Relaxed structures: In0.5625Ga0.4375P/GaAs0.5625P0.4375 on GaAs(001)

Each layer is strained to the substrate's lattice, and an alloy is one quasirandom cell.

A superlattice of the two layers (As15Ga35In13P33), relaxed in r2SCAN:
96
Lattice="7.9917 0 0 0 7.9917 0 0 0 33.5727" pbc="T T T"
In 7.964 4.015 0.745
Ga 4.027 4.055 0.731
In 4.011 7.944 0.8
In 7.97 7.969 0.835
P 2.098 4.092 2.109
P 5.897 4.005 2.204
P 2.004 7.895 2.316
P 5.98 0.004 2.387
In 2.019 2.064 3.629
Ga 5.963 2.062 3.61
Ga 2.015 5.926 3.595
Ga 5.976 5.941 3.602
P 3.997 5.894 4.924
P 7.989 5.883 4.896
P 4.109 2.102 5.047
P 7.874 2.11 5.002
Ga 4.031 4.039 6.382
Ga 7.952 4.033 6.368
In 4.03 7.956 6.388
In 7.948 7.959 6.383
P 1.996 4.004 7.63
P 2.003 0.011 7.847
P 5.993 4.106 7.752
P 5.978 7.889 7.966
In 2.023 2.076 9.273
In 5.976 2.065 9.278
In 2.021 5.934 9.269
Ga 5.981 5.932 9.266
P 7.886 5.955 10.635
P 4.112 5.871 10.726
P 0.005 2.019 10.763
P 3.999 2.127 10.853
Ga 4.042 4.041 12.239
In 7.962 4.032 12.249
In 7.945 7.942 12.184
In 4.039 7.957 12.18
P 2.103 4.115 13.61
P 1.997 7.87 13.645
P 5.902 3.999 13.725
P 5.99 0 13.78
In 2.01 1.999 15.011
Ga 2.022 5.99 15.046
Ga 5.976 2.009 15.065
Ga 5.972 5.984 15.057
P 7.902 2.003 16.44
P 3.999 6.002 16.397
P 7.99 5.98 16.353
P 4.081 1.985 16.463
Ga 4.008 4.007 17.71
Ga 7.976 4.018 17.71
Ga 4.05 7.976 17.747
Ga 7.936 7.96 17.717
As 2 4.002 19.107
As 5.989 4.018 19.12
As 1.995 7.982 19.096
P 5.996 7.963 19.106
Ga 5.994 1.947 20.436
Ga 1.996 1.993 20.5
Ga 2.039 5.996 20.532
Ga 5.957 6.038 20.497
As 4.019 1.988 21.875
As 7.967 1.989 21.88
P 4.016 6.002 21.867
As 7.976 6.001 21.885
Ga 4.05 4.049 23.232
Ga 4.043 7.938 23.241
Ga 7.936 3.996 23.281
Ga 7.943 7.989 23.294
As 2.01 4.009 24.619
P 5.98 4.009 24.622
As 2.012 7.976 24.618
P 5.978 7.976 24.622
Ga 5.946 1.995 25.92
Ga 2.05 1.989 25.996
Ga 1.997 6 26.045
Ga 5.992 5.994 25.963
P 4.02 1.99 27.305
As 7.972 1.984 27.325
P 4.018 5.998 27.308
P 7.968 6.007 27.327
Ga 4.009 3.994 28.6
Ga 4.049 7.989 28.629
Ga 7.98 4.046 28.658
Ga 7.939 7.94 28.722
As 2.02 4.009 30.021
As 5.973 4 30.034
As 2.04 7.975 30.04
P 5.951 7.978 30.048
Ga 2.022 2.003 31.419
Ga 5.967 1.956 31.391
Ga 5.915 6.026 31.41
Ga 2.083 5.984 31.466
As 7.973 6.022 32.716
As 7.983 1.967 32.755
P 4.024 5.925 32.842
As 4.003 2.071 32.857
